Relaxed point defects in SbAl2Te2Li (I-4m2)

Each is one defect in a periodic cell, named by the atoms that it adds and removes. Nearby atoms may have rearranged, and its site needn't be the most stable one. Unless it was free, the lattice is the bulk crystal's, which may come from another functional.

Li in place of one Sb atom (Al18Li10Sb8Te18, charge +2), relaxed in r2SCAN:
54
Lattice="12.9438 0 0 0 12.9438 0 6.4719 6.4719 9.604" pbc="T T T"
Al 8.592 2.145 1.416
Al 8.629 10.781 1.401
Al 4.324 2.141 1.476
Al 8.609 6.469 1.543
Al 4.351 10.784 1.467
Li 11.1 12.989 1.47
Al 4.329 6.47 1.554
Al 12.932 6.501 1.557
Al 13.05 10.359 1.722
Al 13.009 2.781 1.898
Te 6.484 2.126 3.013
Te 6.518 10.847 2.989
Te 10.824 10.798 3.039
Te 2.196 2.174 3.149
Te 10.772 2.209 3.096
Te 2.138 6.502 3.078
Te 6.47 6.497 3.113
Te 10.773 6.504 3.088
Te 2.213 10.837 3.111
Li 6.545 4.278 4.71
Li 6.542 8.739 4.717
Li 6.545 12.96 4.732
Li 15.151 8.599 4.839
Li 10.879 12.964 4.841
Li 15.18 4.428 4.854
Li 10.761 4.465 4.924
Li 10.759 8.578 4.904
Li 15.125 12.971 4.865
Te 4.392 12.892 6.423
Te 8.674 12.886 6.432
Te 4.428 8.575 6.469
Te 12.965 8.613 6.481
Te 12.986 12.909 6.489
Te 4.426 17.245 6.471
Te 12.98 17.223 6.479
Te 8.581 17.253 6.546
Te 8.56 8.55 6.555
Al 17.805 6.428 8.031
Al 12.874 6.451 8.002
Al 17.24 10.747 7.974
Al 8.703 10.752 8.004
Al 12.952 10.766 8.038
Al 8.717 15.048 7.979
Al 12.971 15.068 8.03
Al 17.261 15.065 7.951
Al 8.148 6.416 8.142
Sb 15.286 6.462 9.425
Sb 10.586 6.46 9.539
Sb 6.492 10.863 9.493
Sb 6.51 15.032 9.465
Sb 15.144 15.057 9.544
Sb 10.806 10.795 9.595
Sb 15.12 10.806 9.559
Sb 10.819 15.069 9.578

Li in place of one Sb atom (Al18Li10Sb8Te18, charge +4), relaxed in r2SCAN:
54
Lattice="12.9438 0 0 0 12.9438 0 6.4719 6.4719 9.604" pbc="T T T"
Sb 4.349 12.937 0.084
Sb 8.617 12.942 0.069
Al 4.34 2.233 1.531
Al 8.557 2.27 1.528
Al 4.318 6.472 1.532
Al 8.627 6.477 1.547
Al 12.942 6.489 1.472
Al 4.341 10.709 1.546
Al 8.567 10.679 1.541
Li 10.975 12.952 1.553
Al 13.008 2.847 1.914
Al 13.019 10.139 1.926
Te 2.125 6.473 3.043
Te 2.175 2.102 3.106
Te 6.459 2.178 3.115
Te 10.781 2.199 3.104
Te 6.466 6.505 3.065
Te 10.811 6.491 3.055
Te 6.465 10.831 3.119
Te 10.787 10.792 3.134
Te 2.194 10.848 3.157
Li 6.552 4.406 4.685
Li 6.538 8.63 4.677
Li 15.179 4.344 4.756
Li 10.864 4.423 4.848
Li 15.152 8.6 4.775
Li 6.52 12.987 4.79
Li 10.857 8.572 4.859
Li 10.879 12.994 4.893
Li 15.118 12.982 4.908
Te 4.415 8.622 6.432
Te 8.665 12.918 6.444
Te 4.43 17.212 6.429
Te 8.629 17.216 6.448
Te 8.614 8.611 6.456
Te 13.014 8.573 6.505
Te 4.371 12.921 6.453
Te 12.983 12.914 6.493
Te 13.03 17.239 6.49
Al 16.719 6.444 7.608
Al 9.187 6.443 7.677
Al 12.928 6.434 8.034
Al 8.741 10.789 8.003
Al 12.961 10.764 8.019
Al 17.204 10.788 8.006
Al 8.745 15.056 8.004
Al 12.967 15.071 8.024
Al 17.218 15.061 8.009
Sb 6.501 10.829 9.443
Sb 6.511 15.089 9.45
Sb 10.827 10.804 9.578
Sb 15.1 10.824 9.568
Sb 10.828 15.079 9.58
Sb 15.111 15.067 9.569

Li in place of one Sb atom (Al18Li10Sb8Te18, charge -2), loosely relaxed in r2SCAN:
54
Lattice="12.9438 0 0 0 12.9438 0 6.4719 6.4719 9.604" pbc="T T T"
Sb 12.94 8.838 0.025
Sb 4.386 12.885 0.023
Sb 8.553 12.873 0.031
Sb 8.595 4.238 0.082
Sb 4.32 4.25 0.076
Sb 12.929 4.198 0.206
Al 12.937 12.34 0.513
Al 12.911 6.622 1.515
Al 4.301 2.07 1.626
Al 8.608 2.06 1.633
Al 8.588 6.448 1.583
Al 4.305 6.46 1.574
Al 8.605 10.734 1.599
Al 4.336 10.753 1.594
Al 12.93 1.788 1.696
Te 10.916 10.925 2.757
Te 2.03 10.987 2.767
Te 2.128 6.578 3.118
Te 10.75 6.555 3.132
Te 2.185 2.21 3.232
Te 6.437 6.406 3.167
Te 6.463 10.647 3.191
Te 6.448 15.022 3.196
Te 10.715 15.123 3.237
Li 10.751 8.891 4.682
Li 15.126 8.903 4.655
Li 10.773 12.811 4.737
Li 15.213 12.856 4.748
Li 10.808 4.392 4.823
Li 15.133 4.424 4.818
Li 6.499 4.253 4.909
Li 6.521 12.824 4.855
Li 6.476 8.545 4.969
Te 12.948 8.644 6.445
Te 8.668 12.728 6.549
Te 12.977 12.877 6.479
Te 8.694 17.103 6.523
Te 17.224 17.079 6.525
Te 12.964 17.227 6.493
Te 17.295 12.709 6.556
Te 8.64 8.404 6.712
Te 17.237 8.378 6.721
Al 12.944 6.473 8.017
Al 12.943 15.038 8.045
Al 12.934 10.753 8.075
Al 8.565 14.936 8.072
Al 17.32 14.918 8.075
Al 8.592 10.647 8.176
Al 17.27 10.625 8.181
Al 17.383 6.041 8.424
Al 8.498 6.087 8.408
Li 6.473 8.082 8.388
Sb 15.092 15.039 9.595
Sb 10.787 15.056 9.594

Li in place of one Sb atom (Al18Li10Sb8Te18, charge -4), loosely relaxed in r2SCAN:
54
Lattice="12.9438 0 0 0 12.9438 0 6.4719 6.4719 9.604" pbc="T T T"
Sb 12.968 4.163 0.087
Sb 12.966 8.767 0.079
Al 13.244 1.331 0.824
Al 13.217 11.535 0.866
Al 4.302 2.091 1.515
Al 8.602 2.114 1.546
Al 4.329 6.466 1.51
Al 8.634 6.469 1.527
Al 12.966 6.464 1.455
Al 4.32 10.844 1.503
Al 8.621 10.823 1.516
Li 10.958 13 1.625
Te 2.145 2.125 2.977
Te 2.155 10.792 2.964
Te 10.776 10.755 3.009
Te 6.436 2.196 3.074
Te 10.705 2.219 3.092
Te 2.18 6.473 3.089
Te 6.472 6.504 3.103
Te 10.79 6.488 3.088
Te 6.461 10.82 3.067
Li 15.245 4.239 4.749
Li 15.258 12.945 4.662
Li 10.767 12.959 4.727
Li 10.733 4.327 4.841
Li 10.746 8.692 4.828
Li 15.264 8.721 4.769
Li 6.532 12.993 4.78
Li 6.492 4.311 4.867
Li 6.5 8.725 4.869
Te 13.009 12.908 6.415
Te 13.004 8.607 6.451
Te 8.671 12.931 6.495
Te 17.316 12.928 6.507
Te 12.998 17.233 6.452
Te 8.632 8.58 6.553
Te 17.315 8.567 6.593
Te 8.618 17.296 6.574
Te 17.301 17.299 6.589
Al 17.366 10.747 8.047
Al 8.565 10.758 8.032
Al 12.968 10.774 8.019
Al 8.572 15.11 8.035
Al 12.967 15.066 8.002
Al 17.359 15.125 8.036
Al 12.978 6.455 8.079
Al 8.012 6.453 8.456
Al 18.164 6.476 8.479
Sb 10.714 6.467 9.479
Sb 15.264 6.47 9.486
Sb 10.791 10.768 9.56
Sb 15.131 10.774 9.573
Sb 10.802 15.103 9.556
Sb 15.125 15.095 9.56

Li in place of one Sb atom (Al18Li10Sb8Te18, charge +1, atomic moments summing to 0.3 μB), relaxed in r2SCAN:
54
Lattice="12.9438 0 0 0 12.9438 0 6.4719 6.4719 9.604" pbc="T T T"
Al 4.238 2.119 1.447
Al 4.303 10.798 1.44
Al 8.591 10.814 1.42
Al 8.554 2.144 1.463
Al 12.856 2.164 1.451
Al 4.335 6.453 1.536
Al 12.971 6.408 1.584
Al 8.616 6.462 1.553
Li 10.95 13 1.6
Al 13.003 10.299 1.844
Te 6.388 2.15 2.997
Te 2.062 2.159 2.994
Te 6.455 10.877 2.988
Te 10.709 2.266 3.094
Te 2.181 6.478 3.11
Te 6.467 6.499 3.114
Te 10.793 6.508 3.091
Te 10.77 10.792 3.122
Te 2.205 10.833 3.152
Li 6.483 4.268 4.743
Li 6.523 8.76 4.714
Li 6.491 13.005 4.738
Li 15.275 4.342 4.827
Li 10.828 13.063 4.847
Li 15.125 13.07 4.815
Li 10.853 4.428 4.867
Li 10.84 8.574 4.9
Li 15.242 8.578 4.879
Te 8.63 12.913 6.44
Te 4.35 12.979 6.449
Te 8.633 17.212 6.448
Te 8.62 8.606 6.462
Te 13.025 8.609 6.494
Te 12.974 12.927 6.473
Te 13.046 17.223 6.468
Te 4.484 8.611 6.562
Te 17.409 17.356 6.635
Al 8.166 6.43 7.991
Al 12.935 6.44 8.018
Al 8.656 10.767 7.992
Al 12.959 10.784 8.034
Al 17.27 10.824 7.999
Al 8.703 15.074 7.977
Al 12.982 15.081 8.026
Al 17.28 15.128 8.016
Al 18.159 6.567 8.2
Sb 15.333 6.493 9.446
Sb 10.581 6.453 9.468
Sb 6.486 10.795 9.532
Sb 6.527 15.012 9.532
Sb 10.789 10.786 9.56
Sb 15.116 10.805 9.566
Sb 10.816 15.069 9.567
Sb 15.134 15.071 9.579

Li in place of one Sb atom (Al18Li10Sb8Te18, charge +3, atomic moments summing to 0.2 μB), relaxed in r2SCAN:
54
Lattice="12.9438 0 0 0 12.9438 0 6.4719 6.4719 9.604" pbc="T T T"
Sb 8.594 12.934 0.04
Sb 4.352 12.939 0.062
Al 4.327 2.22 1.533
Al 8.55 2.231 1.517
Al 4.319 6.476 1.534
Al 8.627 6.475 1.536
Al 12.951 6.484 1.539
Al 8.555 10.709 1.543
Li 11.054 12.949 1.454
Al 4.312 10.726 1.551
Al 12.974 10.525 1.678
Al 12.985 2.603 1.788
Te 2.174 2.141 3.12
Te 6.45 2.176 3.113
Te 10.762 2.175 3.092
Te 2.153 6.479 3.071
Te 6.47 6.502 3.068
Te 10.79 6.482 3.075
Te 2.158 10.841 3.125
Te 6.441 10.821 3.117
Te 10.761 10.796 3.11
Li 6.525 4.392 4.712
Li 6.51 8.633 4.706
Li 10.865 4.395 4.826
Li 15.189 4.375 4.795
Li 10.858 8.593 4.82
Li 15.143 8.607 4.778
Li 6.518 12.979 4.792
Li 10.854 12.97 4.867
Li 15.134 12.968 4.868
Te 8.636 17.2 6.446
Te 4.398 8.596 6.472
Te 8.621 8.612 6.456
Te 13 8.589 6.485
Te 4.363 12.913 6.461
Te 8.66 12.914 6.457
Te 12.983 12.915 6.481
Te 4.422 17.222 6.479
Te 13.018 17.228 6.476
Al 9.123 6.435 7.707
Al 17.044 6.436 7.877
Al 12.937 6.438 7.997
Al 8.718 10.784 8.021
Al 12.966 10.765 8.017
Al 17.235 10.773 8.011
Al 8.706 15.049 8.03
Al 12.968 15.07 8.026
Al 17.253 15.057 8.024
Sb 6.5 10.825 9.492
Sb 6.503 15.076 9.516
Sb 10.827 10.802 9.579
Sb 15.109 10.809 9.567
Sb 10.823 15.086 9.581
Sb 15.115 15.077 9.57

Li in place of one Sb atom (Al18Li10Sb8Te18, charge -1, atomic moments summing to 0.4 μB), loosely relaxed in r2SCAN:
54
Lattice="12.9438 0 0 0 12.9438 0 6.4719 6.4719 9.604" pbc="T T T"
Sb 12.947 8.796 0.019
Sb 8.575 12.889 0.034
Sb 8.592 4.243 0.094
Sb 4.322 4.256 0.081
Sb 12.928 4.193 0.232
Al 12.985 12.269 0.745
Al 12.92 6.614 1.546
Al 4.327 10.75 1.533
Al 4.279 2.08 1.624
Al 4.313 6.461 1.583
Al 8.588 6.451 1.595
Al 8.604 10.728 1.561
Al 8.597 2.079 1.651
Al 12.895 1.82 1.77
Te 1.989 11.036 2.702
Te 10.951 10.964 2.692
Te 2.143 6.592 3.132
Te 10.747 6.575 3.142
Te 6.441 6.416 3.174
Te 6.446 10.663 3.152
Te 6.425 14.999 3.186
Te 15.126 2.223 3.252
Te 10.681 15.135 3.281
Li 15.071 8.919 4.614
Li 10.802 8.911 4.658
Li 10.775 12.808 4.749
Li 10.825 4.428 4.829
Li 15.156 4.448 4.828
Li 15.2 12.868 4.756
Li 6.51 4.245 4.857
Li 6.495 8.562 4.942
Li 6.507 12.815 4.857
Te 12.961 8.654 6.447
Te 8.656 12.687 6.54
Te 12.973 12.87 6.476
Te 8.684 17.064 6.504
Te 17.275 17.077 6.54
Te 12.983 17.224 6.492
Te 17.284 12.688 6.558
Te 8.63 8.378 6.723
Te 17.28 8.37 6.735
Al 12.945 6.474 7.992
Al 12.942 15.031 8.036
Al 12.936 10.759 8.084
Al 8.565 14.893 8.062
Al 17.318 14.892 8.086
Al 8.593 10.632 8.197
Al 17.271 10.629 8.213
Al 8.463 6.044 8.328
Al 17.374 6.076 8.337
Li 6.497 8.113 8.442
Sb 10.783 15.036 9.578
Sb 15.088 15.025 9.588
Sb 10.819 19.37 9.599

Li in place of one Sb atom (Al18Li10Sb8Te18, charge -3, atomic moments summing to 0.3 μB), loosely relaxed in r2SCAN:
54
Lattice="12.9438 0 0 0 12.9438 0 6.4719 6.4719 9.604" pbc="T T T"
Sb 4.292 8.609 0.029
Sb 8.635 8.604 0.018
Sb 4.309 12.827 0.034
Sb 8.568 12.839 0.014
Sb 4.31 4.237 0.056
Sb 8.612 4.235 0.061
Sb 12.939 4.183 0.192
Sb 12.942 8.986 0.19
Al 12.879 12.354 0.279
Al 12.924 6.627 1.448
Al 12.915 1.682 1.548
Al 4.278 2.04 1.594
Al 8.612 2.038 1.598
Al 4.292 6.446 1.571
Al 8.61 6.448 1.574
Al 4.293 10.733 1.708
Al 8.639 10.74 1.676
Te 10.809 10.836 2.991
Te 2.116 6.482 3.103
Te 10.776 6.492 3.108
Te 2.183 10.806 3.115
Te 2.144 2.133 3.154
Te 10.73 2.139 3.167
Te 6.445 6.417 3.157
Te 6.478 10.705 3.19
Te 6.44 15.038 3.154
Li 10.754 8.784 4.718
Li 10.824 4.323 4.79
Li 15.094 4.317 4.781
Li 15.194 8.722 4.758
Li 10.749 12.847 4.775
Li 15.258 12.875 4.804
Li 6.497 4.252 4.891
Li 6.509 8.597 4.908
Li 6.527 12.874 4.863
Te 12.954 8.582 6.477
Te 12.982 12.861 6.488
Te 8.7 17.109 6.495
Te 17.202 17.099 6.486
Te 12.951 17.185 6.521
Te 8.681 8.499 6.625
Te 17.249 8.483 6.642
Te 8.657 12.84 6.584
Te 17.324 12.834 6.607
Al 12.906 6.429 8.07
Al 8.582 10.701 8.138
Al 12.938 10.723 8.069
Al 8.506 15.018 8.146
Al 12.934 15.009 8.087
Li 6.489 8.186 8.225
Al 17.297 10.695 8.16
Al 17.377 15.022 8.155
Al 8.439 6.158 8.325
Al 17.372 6.162 8.298

Li in place of one Al atom (Al17Li10Sb9Te18, charge -2), relaxed in r2SCAN:
54
Lattice="12.9438 0 0 0 12.9438 0 6.4719 6.4719 9.604" pbc="T T T"
Sb 12.928 0.147 0.113
Sb 12.931 4.187 0.08
Al 12.924 6.427 1.439
Al 12.926 10.84 1.449
Al 4.286 6.453 1.517
Al 8.619 6.452 1.518
Al 4.289 10.797 1.522
Al 8.617 10.801 1.52
Al 4.249 2.154 1.63
Al 8.637 2.154 1.61
Li 12.935 2.194 1.907
Te 6.447 2.183 3.072
Te 2.12 6.496 3.059
Te 6.447 6.499 3.077
Te 10.775 6.502 3.059
Te 2.122 10.779 3.064
Te 6.448 10.805 3.084
Te 10.772 10.778 3.063
Te 10.593 15.111 3.247
Te 2.287 15.109 3.274
Li 6.515 4.325 4.778
Li 10.783 4.342 4.767
Li 15.188 4.357 4.782
Li 10.792 8.65 4.787
Li 15.134 8.647 4.781
Li 6.499 8.661 4.814
Li 15.179 12.937 4.786
Li 6.52 13.004 4.776
Li 10.792 12.956 4.768
Te 8.643 8.604 6.505
Te 12.954 8.601 6.484
Te 17.267 8.607 6.497
Te 8.661 12.9 6.483
Te 12.969 12.897 6.475
Te 17.298 12.902 6.487
Te 12.971 17.243 6.468
Te 8.653 17.269 6.492
Te 17.298 17.269 6.499
Al 8.622 15.088 7.998
Al 12.946 15.078 8.01
Al 17.269 15.088 8.004
Al 8.527 6.449 8.106
Al 12.93 6.446 8.059
Al 17.342 6.457 8.1
Al 8.537 10.778 8.087
Al 12.929 10.761 8.064
Al 17.334 10.775 8.085
Sb 10.756 6.493 9.598
Sb 15.107 6.491 9.585
Sb 10.75 10.75 9.594
Sb 15.11 10.755 9.582
Sb 6.471 15.106 9.561
Sb 10.783 15.095 9.567
Sb 15.1 15.096 9.57

Li in place of one Al atom (Al17Li10Sb9Te18, charge -1, atomic moments summing to 0.5 μB), relaxed in r2SCAN:
54
Lattice="12.9438 0 0 0 12.9438 0 6.4719 6.4719 9.604" pbc="T T T"
Sb 12.932 0.16 0.051
Al 12.917 6.415 1.536
Al 4.295 6.456 1.515
Al 8.602 6.451 1.519
Al 4.297 10.798 1.515
Al 8.603 10.797 1.519
Al 12.92 10.864 1.507
Al 8.611 2.142 1.601
Al 4.284 2.151 1.613
Li 12.936 2.148 1.936
Te 6.45 2.172 3.095
Te 2.132 6.494 3.077
Te 6.442 6.488 3.083
Te 10.75 6.492 3.083
Te 2.132 10.82 3.069
Te 6.443 10.806 3.084
Te 10.758 10.817 3.073
Te 2.288 2.226 3.229
Te 10.608 2.21 3.197
Li 6.518 4.327 4.781
Li 10.772 4.336 4.808
Li 15.208 4.369 4.832
Li 6.496 8.661 4.791
Li 10.81 8.664 4.78
Li 15.116 8.665 4.774
Li 6.522 12.984 4.78
Li 10.795 12.996 4.779
Li 15.177 12.973 4.792
Te 8.649 8.591 6.47
Te 12.956 8.601 6.472
Te 17.26 8.582 6.464
Te 8.656 12.896 6.499
Te 12.977 12.909 6.462
Te 17.31 12.888 6.508
Te 8.64 17.248 6.511
Te 12.975 17.239 6.462
Te 17.319 17.241 6.521
Al 12.931 6.445 8.042
Al 12.931 10.764 8.034
Al 8.624 15.076 8.027
Al 12.947 15.08 8.007
Al 17.264 15.069 8.037
Al 8.567 6.453 8.077
Al 17.303 6.451 8.079
Al 8.61 10.737 8.05
Al 17.25 10.719 8.052
Sb 10.768 6.492 9.591
Sb 15.094 6.482 9.582
Sb 15.079 10.75 9.592
Sb 19.401 10.696 9.601
Sb 10.778 10.751 9.594
Sb 6.471 15.098 9.602
Sb 10.789 15.095 9.572
Sb 15.093 15.092 9.579

Al in place of one Te atom (Al19Li9Sb9Te17, charge +1), relaxed in r2SCAN:
54
Lattice="12.9438 0 0 0 12.9438 0 6.4719 6.4719 9.604" pbc="T T T"
Sb 12.921 12.941 0.005
Sb 8.524 4.274 0.086
Sb 8.59 12.96 0.075
Sb 8.57 8.752 0.18
Al 4.333 6.449 1.438
Al 4.292 2.206 1.457
Al 12.893 2.17 1.524
Al 12.906 6.473 1.528
Al 4.271 10.723 1.485
Al 12.876 10.783 1.54
Al 8.576 6.496 1.585
Al 8.552 2.138 1.671
Al 8.576 10.884 1.727
Te 2.135 2.281 3.034
Te 2.17 6.463 2.988
Te 6.398 6.492 3.1
Te 10.755 6.489 3.085
Te 2.108 10.689 3.053
Te 6.34 2.182 3.159
Te 10.778 2.224 3.152
Te 6.33 10.843 3.178
Te 10.789 10.818 3.201
Li 3.035 12.952 4.006
Li 6.458 4.37 4.817
Li 10.819 4.397 4.833
Li 15.156 4.411 4.78
Li 6.458 8.649 4.802
Li 10.8 8.612 4.808
Li 15.171 8.558 4.752
Li 10.676 13.007 4.753
Li 6.311 12.996 4.89
Te 12.996 8.403 6.395
Te 8.623 8.582 6.46
Te 17.243 8.603 6.521
Te 8.556 12.923 6.479
Te 8.627 17.244 6.469
Te 13.001 17.255 6.46
Te 17.241 17.274 6.535
Te 16.678 12.952 6.7
Al 13.876 12.866 7.073
Al 13.008 10.579 7.831
Al 8.602 6.448 8.033
Al 8.613 10.735 8.007
Al 8.622 15.108 8.025
Al 13.055 15.141 7.995
Al 12.934 6.384 8.076
Al 17.212 6.474 8.104
Al 17.153 10.665 8.161
Al 17.147 15.231 8.188
Sb 10.848 10.783 9.438
Sb 10.832 15.074 9.494
Sb 6.451 10.799 9.563
Sb 19.394 15.095 9.574
Sb 10.751 19.396 9.593

Al in place of one Te atom (Al19Li9Sb9Te17, charge -1), relaxed in r2SCAN:
54
Lattice="12.9438 0 0 0 12.9438 0 6.4719 6.4719 9.604" pbc="T T T"
Sb 4.306 12.918 0.014
Sb 8.546 8.664 0.111
Sb 8.606 12.916 0.071
Sb 8.573 4.216 0.15
Al 4.31 2.182 1.5
Al 12.909 2.207 1.479
Al 4.305 6.457 1.499
Al 12.916 6.468 1.524
Al 4.31 10.702 1.482
Al 12.912 10.728 1.495
Al 8.607 6.457 1.583
Al 8.604 2.088 1.684
Al 8.604 10.788 1.656
Te 2.127 2.339 3.003
Te 2.139 10.678 3.009
Te 10.823 2.19 3.144
Te 2.136 6.511 3.055
Te 6.419 6.472 3.129
Te 10.784 6.502 3.114
Te 10.817 10.803 3.137
Te 6.388 10.81 3.155
Te 6.384 15.065 3.181
Li 14.934 12.982 4.211
Li 11.367 12.964 4.68
Li 6.469 4.33 4.82
Li 10.867 4.375 4.835
Li 15.086 4.419 4.831
Li 6.472 8.644 4.814
Li 15.076 8.633 4.837
Li 10.883 8.654 4.84
Li 6.264 12.929 4.959
Te 8.777 12.903 6.389
Al 13.543 12.861 6.426
Te 8.652 8.59 6.475
Te 17.244 8.589 6.526
Te 8.647 17.229 6.48
Te 12.973 17.247 6.54
Te 17.238 17.225 6.528
Te 12.973 8.565 6.56
Te 16.633 12.901 6.586
Al 13.028 14.913 7.904
Al 8.638 6.443 8.044
Al 8.682 10.778 8.008
Al 13.048 10.876 7.967
Al 8.675 15.042 8.006
Al 12.941 6.43 8.065
Al 17.221 6.441 8.092
Al 17.118 10.723 8.119
Al 17.116 15.095 8.117
Sb 6.451 10.827 9.497
Sb 10.856 10.782 9.536
Sb 6.449 15.046 9.503
Sb 10.862 15.05 9.51
Sb 6.467 19.404 9.597

Al in place of one Te atom (Al19Li9Sb9Te17, charge -3), loosely relaxed in r2SCAN:
54
Lattice="12.9438 0 0 0 12.9438 0 6.4719 6.4719 9.604" pbc="T T T"
Sb 12.959 4.357 0.047
Sb 8.558 12.822 0.001
Sb 12.984 8.752 0.13
Sb 4.317 12.798 0.056
Sb 12.922 12.95 0.084
Al 4.336 6.496 1.411
Al 4.303 2.119 1.466
Al 8.584 2.106 1.483
Al 8.648 6.473 1.471
Al 8.6 10.596 1.498
Al 12.91 2.203 1.603
Al 12.955 6.543 1.605
Al 4.106 10.526 1.572
Al 12.895 10.881 1.805
Te 6.408 10.715 3.043
Te 6.437 2.13 3.084
Te 2.173 2.305 3.073
Te 10.695 2.291 3.088
Te 6.472 6.441 3.056
Te 2.221 6.6 3.081
Te 10.76 6.602 3.123
Te 10.654 10.954 3.23
Te 14.964 11.072 3.456
Li 6.521 12.865 4.718
Li 6.497 4.318 4.789
Li 10.804 4.458 4.842
Li 15.124 4.471 4.826
Li 6.511 8.622 4.771
Li 15.073 8.733 4.895
Li 10.864 8.787 4.892
Li 10.668 13.212 4.899
Li 15.282 13.388 5.029
Al 12.975 12.341 5.686
Te 12.96 17.082 6.413
Te 8.626 8.613 6.549
Te 17.301 8.592 6.54
Te 17.299 17.219 6.546
Te 12.95 8.443 6.564
Te 4.473 12.933 6.578
Te 8.547 12.954 6.569
Te 8.605 17.251 6.552
Al 13.006 14.295 7.293
Al 12.988 10.936 7.768
Al 12.895 6.247 7.984
Al 17.227 6.435 8.115
Al 8.637 6.459 8.13
Al 8.679 10.794 8.105
Al 17.249 10.768 8.111
Al 8.704 15.097 8.173
Al 17.272 15.081 8.186
Sb 11.056 15.027 9.365
Sb 14.935 14.99 9.408
Sb 10.902 10.746 9.536
Sb 15.039 10.742 9.573

Al in place of one Te atom (Al19Li9Sb9Te17, charge -2, atomic moments summing to 0.3 μB), loosely relaxed in r2SCAN:
54
Lattice="12.9438 0 0 0 12.9438 0 6.4719 6.4719 9.604" pbc="T T T"
Sb 12.936 4.338 0
Sb 4.301 12.869 0.048
Sb 8.588 12.873 0.021
Sb 12.923 12.949 0.048
Sb 12.966 8.686 0.064
Al 8.58 2.139 1.517
Al 4.29 2.151 1.514
Al 8.613 6.444 1.495
Al 4.309 6.457 1.477
Al 8.585 10.674 1.53
Al 12.909 2.193 1.569
Al 12.935 6.5 1.573
Al 4.225 10.651 1.564
Al 12.919 10.832 1.678
Te 6.433 2.137 3.113
Te 2.142 2.291 3.075
Te 10.72 2.254 3.086
Te 6.452 6.449 3.086
Te 10.75 6.539 3.094
Te 2.17 6.565 3.087
Te 6.429 10.754 3.109
Te 10.706 10.838 3.153
Te 15.06 10.912 3.24
Li 10.783 13.061 4.734
Li 15.331 13.163 4.709
Li 6.495 4.318 4.801
Li 10.825 4.412 4.829
Li 15.095 4.44 4.836
Li 6.495 8.614 4.798
Li 6.538 12.915 4.809
Li 10.851 8.688 4.853
Li 15.059 8.702 4.872
Al 13.118 12.664 6.027
Te 8.635 8.591 6.528
Te 17.272 8.592 6.526
Te 8.686 12.933 6.531
Te 17.325 12.932 6.543
Te 8.63 17.234 6.523
Te 12.947 17.158 6.478
Te 17.278 17.226 6.524
Te 12.936 8.466 6.556
Al 12.956 14.653 7.653
Al 12.921 10.893 7.816
Al 12.908 6.318 8.039
Al 8.629 6.441 8.098
Al 17.23 6.439 8.091
Al 8.661 10.77 8.081
Al 17.216 10.767 8.087
Al 8.677 15.086 8.118
Al 17.254 15.086 8.129
Sb 15.004 15.036 9.515
Sb 10.918 15.053 9.506
Sb 10.851 10.745 9.558
Sb 15.015 10.743 9.563
